Relaxed structures from a DFT study of interstitial Cl in amorphous In-Ga-Zn oxide (In:Ga:Zn = 1:1:2)

They can include metastable forms and reference structures, such as a clean host or a free molecule. Learned potentials proposed many of the starting structures, and made any amorphous part.

A periodic cell (ClGa18In18O90Zn36, charge -1), relaxed in r2SCAN:
163
Lattice="12.801 0 0 0 12.801 0 0 0 12.801" pbc="T T T"
O 10.463 6.35 0.148
In 4.101 8.566 0.103
O 2.147 3.407 0.161
Zn 1.397 7.318 0.249
O 3.581 0.416 0.383
O 8.667 11.606 0.435
O 8.786 2.091 0.508
Zn 3.494 4.743 0.561
O 10.272 8.99 0.616
O 5.456 10.246 0.638
O 6.084 2.463 0.668
O 2.2 9.224 0.808
Zn 0.566 2.577 0.915
O 7.528 4.967 0.928
Zn 11.903 5.295 0.931
O 11.027 0.316 1.244
Zn 5.143 0.955 1.379
O 0.16 11.06 1.375
Ga 7.605 3.205 1.491
O 11.821 3.53 1.502
O 0.406 6.526 1.65
Zn 9.558 7.433 1.641
O 7.628 7.806 1.696
Zn 11.335 9.982 1.763
Ga 2.607 0.538 1.946
In 10.395 2.144 1.949
O 0.87 0.975 1.976
O 4.841 7.87 1.988
O 4.675 4.746 2.136
Zn 6.343 9.565 2.205
In 6.256 6.193 2.259
Zn 8.915 11.699 2.308
Ga 12.332 12.565 2.539
O 2.972 11.621 2.594
O 3.716 1.81 2.687
In 1.57 10.065 2.742
O 8.93 3.328 2.816
O 5.684 12.665 2.928
O 10.581 6.482 2.989
Ga 12.35 7.07 3.147
O 12.455 8.946 3.105
O 7.821 10.345 3.168
O 10.725 11.357 3.195
Ga 4.443 3.332 3.297
O 8.433 0.465 3.478
O 11.436 1.203 3.69
Ga 4.223 8.331 3.687
Ga 4.391 11.598 3.785
O 6.197 2.718 3.861
O 7.544 5.543 3.913
O 5.16 9.916 3.904
In 9.662 4.865 4.04
O 0.503 11.63 4.037
Ga 6.715 0.895 4.052
O 2.476 8.678 4.099
O 5.046 6.886 4.426
O 11.611 3.983 4.606
O 0.343 6.471 4.665
In 11.835 10.2 4.743
In 10.036 0.092 4.777
Ga 12.334 2.329 4.847
O 3.522 4.003 4.777
Ga 8.149 9.804 4.798
O 9.929 9.214 4.904
O 1.288 1.79 5.044
Zn 7.005 3.943 5.155
Zn 6.762 6.686 5.261
O 3.473 12.161 5.277
Zn 1.587 12.594 5.402
Zn 4.25 5.565 5.641
O 6.192 0.375 5.773
O 8.799 3.695 5.819
O 10.125 6.179 5.815
In 1.511 7.736 5.79
O 7.689 8.238 5.809
Ga 2.419 2.996 5.865
In 12.244 5.282 6.138
Ga 9.586 7.854 6.057
O 10.984 11.563 6.115
O 0.142 9.225 6.201
O 8.958 0.663 6.424
O 11.581 1.739 6.459
O 6.083 5.248 6.48
O 7.908 10.727 6.48
Zn 4.361 0.358 6.608
O 3.083 6.668 6.709
O 1.191 3.989 6.876
Ga 7.468 12.565 6.914
O 3.63 2.188 6.982
Zn 9.736 2.372 6.958
Zn 9.352 4.974 7.183
Zn 9.817 10.505 7.313
Zn 6.832 9.3 7.401
O 1.018 12.252 7.357
O 0.36 6.675 7.479
Zn 11.836 12.744 7.452
Zn 0.862 10.379 7.551
O 11.138 4.359 7.706
O 10.038 8.55 7.701
Zn 12.583 2.777 7.86
Zn 3.724 7.879 8.06
Zn 1.844 5.418 8.171
Zn 6.532 5.955 8.241
Zn 11.906 7.905 8.249
O 2.437 9.449 8.248
O 5.105 9.339 8.288
O 4.337 12.722 8.481
O 8.35 5.422 8.704
O 7.277 7.954 8.713
O 7.421 12.502 8.716
O 10.411 11.548 8.806
O 9.456 2.149 8.89
O 12.27 0.977 9.036
In 3.754 2.26 9.009
O 12.64 9.535 9.101
In 3.755 10.818 9.245
Zn 9.177 0.213 9.346
Zn 1.098 0.042 9.427
O 2.534 6.796 9.431
O 12.767 3.552 9.616
Zn 8.551 3.667 9.636
O 2.863 4.174 9.63
Zn 11.5 5.063 9.599
O 5.194 6.334 9.614
In 9.107 7.518 9.56
O 11.085 6.915 9.802
Zn 5.963 0.212 9.863
In 1.642 8.555 10.045
Ga 11.294 10.46 10.005
O 5.389 2.053 10.239
In 5.774 8.464 10.177
O 2.372 1.334 10.253
In 11.162 2.223 10.398
Ga 3.604 5.705 10.601
O 1.965 11.422 10.601
O 10.069 9.232 10.68
O 10.178 4.07 10.807
O 3.68 9.072 10.782
O 4.87 11.628 10.853
In 1.439 3.107 11.037
O 7.347 3.998 11.116
O 9.902 0.572 11.161
Zn 6.33 5.762 11.304
O 8.155 6.805 11.318
O 7.254 9.744 11.353
Zn 3.289 12.77 11.421
O 12.025 11.286 11.453
Cl 0.31 5.514 11.6
Ga 5.844 3.04 11.706
O 0.37 8.511 11.719
O 6.89 0.102 11.772
O 4.737 4.548 11.758
Zn 11.225 7.816 11.768
O 12.627 1.821 11.91
O 5.702 7.486 12.056
Ga 6.233 11.177 12.079
In 9.012 5.075 12.202
Zn 9.198 10.116 12.172
Zn 11.64 0.15 12.267
O 3.074 6.516 12.339
In 0.971 10.499 12.314
Ga 8.554 0.485 12.433
Zn 7.427 8.149 12.626

A periodic cell (ClGa18In18O90Zn36, charge -1), relaxed in HSE06:
163
Lattice="12.801 0 0 0 12.801 0 0 0 12.801" pbc="T T T"
O 2.133 3.42 0.141
O 10.459 6.337 0.14
In 4.107 8.566 0.103
Zn 1.403 7.326 0.251
O 3.58 0.417 0.396
O 8.703 11.609 0.447
O 8.809 2.07 0.509
Zn 3.497 4.736 0.558
O 10.275 8.982 0.616
O 5.472 10.225 0.629
O 6.111 2.456 0.658
O 2.21 9.232 0.799
Zn 0.568 2.566 0.907
O 7.549 4.96 0.917
Zn 11.916 5.293 0.911
O 11.054 0.332 1.247
Zn 5.132 0.982 1.395
O 0.165 11.056 1.367
Ga 7.638 3.2 1.457
O 11.828 3.53 1.494
O 0.395 6.538 1.643
Zn 9.555 7.42 1.631
O 7.619 7.782 1.687
Zn 11.331 9.99 1.764
In 10.414 2.15 1.941
Ga 2.61 0.54 1.954
O 0.877 0.976 1.984
O 4.844 7.85 1.978
O 4.685 4.736 2.144
In 6.264 6.174 2.247
Zn 6.33 9.546 2.215
Zn 8.877 11.688 2.329
Ga 12.338 12.568 2.538
O 2.956 11.625 2.607
O 3.706 1.833 2.679
In 1.563 10.066 2.728
O 8.939 3.319 2.805
O 10.57 6.474 2.991
O 5.66 12.678 2.951
Ga 12.333 7.072 3.136
O 12.445 8.948 3.106
O 7.811 10.314 3.187
O 10.714 11.359 3.192
Ga 4.441 3.336 3.321
O 8.406 0.44 3.51
O 11.425 1.207 3.695
Ga 4.209 8.322 3.664
Ga 4.374 11.597 3.791
O 6.168 2.706 3.919
O 7.538 5.534 3.903
O 5.127 9.912 3.887
In 9.656 4.856 4.037
O 0.496 11.633 4.024
Ga 6.695 0.891 4.08
O 2.462 8.666 4.059
O 5.033 6.898 4.426
O 11.603 3.983 4.612
O 0.325 6.466 4.651
In 11.838 10.211 4.732
In 10.034 0.088 4.764
O 3.516 4.005 4.797
Ga 8.159 9.8 4.816
Ga 12.324 2.33 4.852
O 9.937 9.226 4.934
O 1.277 1.801 5.059
Zn 7.001 3.949 5.172
Zn 6.755 6.69 5.238
O 3.47 12.169 5.284
Zn 1.581 12.595 5.402
Zn 4.241 5.584 5.643
In 1.493 7.734 5.747
O 6.192 0.363 5.799
O 8.799 3.696 5.821
O 10.119 6.181 5.803
O 7.696 8.23 5.809
Ga 2.412 2.999 5.881
In 12.241 5.284 6.129
Ga 9.587 7.851 6.063
O 10.991 11.571 6.097
O 0.184 9.254 6.16
O 8.963 0.647 6.412
O 11.578 1.749 6.462
O 6.075 5.268 6.478
O 7.91 10.719 6.49
Zn 4.358 0.356 6.627
O 3.063 6.706 6.688
O 1.187 4.002 6.878
Ga 7.478 12.558 6.919
O 3.61 2.187 7.009
Zn 9.725 2.357 6.95
Zn 9.367 4.975 7.177
Zn 9.841 10.502 7.299
Zn 6.836 9.291 7.409
O 1.01 12.244 7.363
Zn 11.844 12.757 7.445
O 0.345 6.688 7.45
Zn 0.871 10.366 7.554
O 11.151 4.381 7.706
O 10.039 8.541 7.703
Zn 12.574 2.795 7.867
Zn 3.701 7.908 8.045
Zn 1.833 5.448 8.158
Zn 6.538 5.947 8.244
Zn 11.9 7.887 8.276
O 5.109 9.333 8.302
O 2.448 9.479 8.285
O 4.336 12.705 8.495
O 8.354 5.414 8.696
O 7.28 7.953 8.725
O 7.434 12.515 8.717
O 10.432 11.541 8.799
O 9.469 2.151 8.887
O 12.277 0.991 9.036
In 3.758 2.284 9.024
O 12.647 9.519 9.102
Zn 9.197 0.21 9.34
In 3.77 10.82 9.269
Zn 1.114 0.056 9.417
O 2.534 6.81 9.426
O 12.76 3.555 9.633
Zn 8.556 3.665 9.636
O 2.861 4.182 9.636
Zn 11.479 5.055 9.612
O 5.195 6.323 9.616
In 9.102 7.531 9.568
O 11.061 6.909 9.812
Zn 5.968 0.212 9.863
Ga 11.306 10.454 10.002
In 1.663 8.564 10.056
O 2.381 1.351 10.249
O 5.39 2.058 10.238
In 5.769 8.448 10.174
In 11.168 2.219 10.398
Ga 3.599 5.709 10.6
O 1.97 11.431 10.627
O 10.074 9.236 10.673
O 10.173 4.052 10.82
O 3.691 9.072 10.79
O 4.875 11.634 10.863
In 1.434 3.108 11.031
O 7.348 3.996 11.115
O 9.911 0.575 11.158
Zn 6.322 5.754 11.294
O 8.15 6.802 11.308
O 7.256 9.731 11.355
Zn 3.291 12.781 11.43
O 12.03 11.277 11.45
Cl 0.313 5.534 11.586
Ga 5.849 3.044 11.704
O 0.388 8.522 11.711
O 6.915 0.073 11.769
O 4.737 4.541 11.758
Zn 11.226 7.819 11.772
O 12.631 1.818 11.897
O 5.688 7.482 12.04
Ga 6.237 11.162 12.07
In 9.01 5.088 12.181
Zn 9.205 10.113 12.174
Zn 11.642 0.146 12.262
O 3.074 6.514 12.331
In 0.971 10.5 12.312
Ga 8.569 0.471 12.432
Zn 7.407 8.135 12.621
